Relaxed surfaces of ZrSb3 (P21/m)

Miller indices refer to the conventional cell with roughly a = 7.4 Å, b = 4.0 Å, c = 54.5 Å, beta = 95.0°. A slab's termination, or an adsorbate's site, needn't be the most stable one. Unless it was free, the lattice is the bulk crystal's, which may come from another functional.

A (001) slab (48 Sb and 16 Zr atoms), relaxed in r2SCAN+D3(BJ):
64
Lattice="4.0109 0 0 0 7.4107 0 0 0 67.4652" pbc="T T F"
Sb 1.003 1.966 7.727
Sb 3.008 4.471 7.969
Sb 1.003 6.58 8.482
Sb 1.003 2.13 10.572
Sb 3.008 4.227 10.833
Sb 1.003 6.611 11.412
Sb 3.008 0.055 13.503
Sb 1.003 2.666 13.921
Sb 3.008 4.628 14.771
Zr 3.008 1.777 16.086
Sb 1.003 6.931 16.058
Zr 3.008 5.444 17.739
Sb 1.003 3.201 17.867
Sb 3.008 0.979 18.893
Sb 1.003 6.436 19.741
Sb 3.008 4.213 20.716
Zr 1.003 1.936 20.871
Zr 1.003 5.64 22.567
Sb 3.008 0.507 22.715
Sb 1.003 2.738 23.69
Sb 3.008 4.675 24.553
Sb 1.003 6.904 25.526
Zr 3.008 1.773 25.676
Zr 3.008 5.477 27.373
Sb 1.003 3.198 27.521
Sb 3.008 0.969 28.495
Sb 1.003 6.442 29.359
Sb 3.008 4.213 30.333
Zr 1.003 1.934 30.481
Zr 1.003 5.639 32.179
Sb 3.008 0.507 32.326
Sb 1.003 2.736 33.301
Sb 3.008 4.674 34.164
Sb 1.003 6.903 35.139
Zr 3.008 1.771 35.286
Zr 3.008 5.477 36.984
Sb 1.003 3.198 37.132
Sb 3.008 0.969 38.106
Sb 1.003 6.442 38.97
Sb 3.008 4.213 39.944
Zr 1.003 1.934 40.093
Zr 1.003 5.638 41.79
Sb 3.008 0.507 41.939
Sb 1.003 2.736 42.912
Sb 3.008 4.673 43.776
Sb 1.003 6.904 44.751
Zr 3.008 1.771 44.898
Zr 3.008 5.474 46.594
Sb 1.003 3.198 46.749
Sb 3.008 0.975 47.724
Sb 1.003 6.431 48.572
Sb 3.008 4.209 49.598
Zr 1.003 1.967 49.727
Sb 3.008 0.48 51.407
Zr 1.003 5.634 51.379
Sb 1.003 2.783 52.694
Sb 3.008 4.744 53.544
Sb 1.003 7.356 53.962
Sb 3.008 0.8 56.053
Sb 1.003 3.184 56.632
Sb 3.008 5.281 56.893
Sb 3.008 0.83 58.984
Sb 1.003 2.94 59.496
Sb 3.008 5.445 59.738
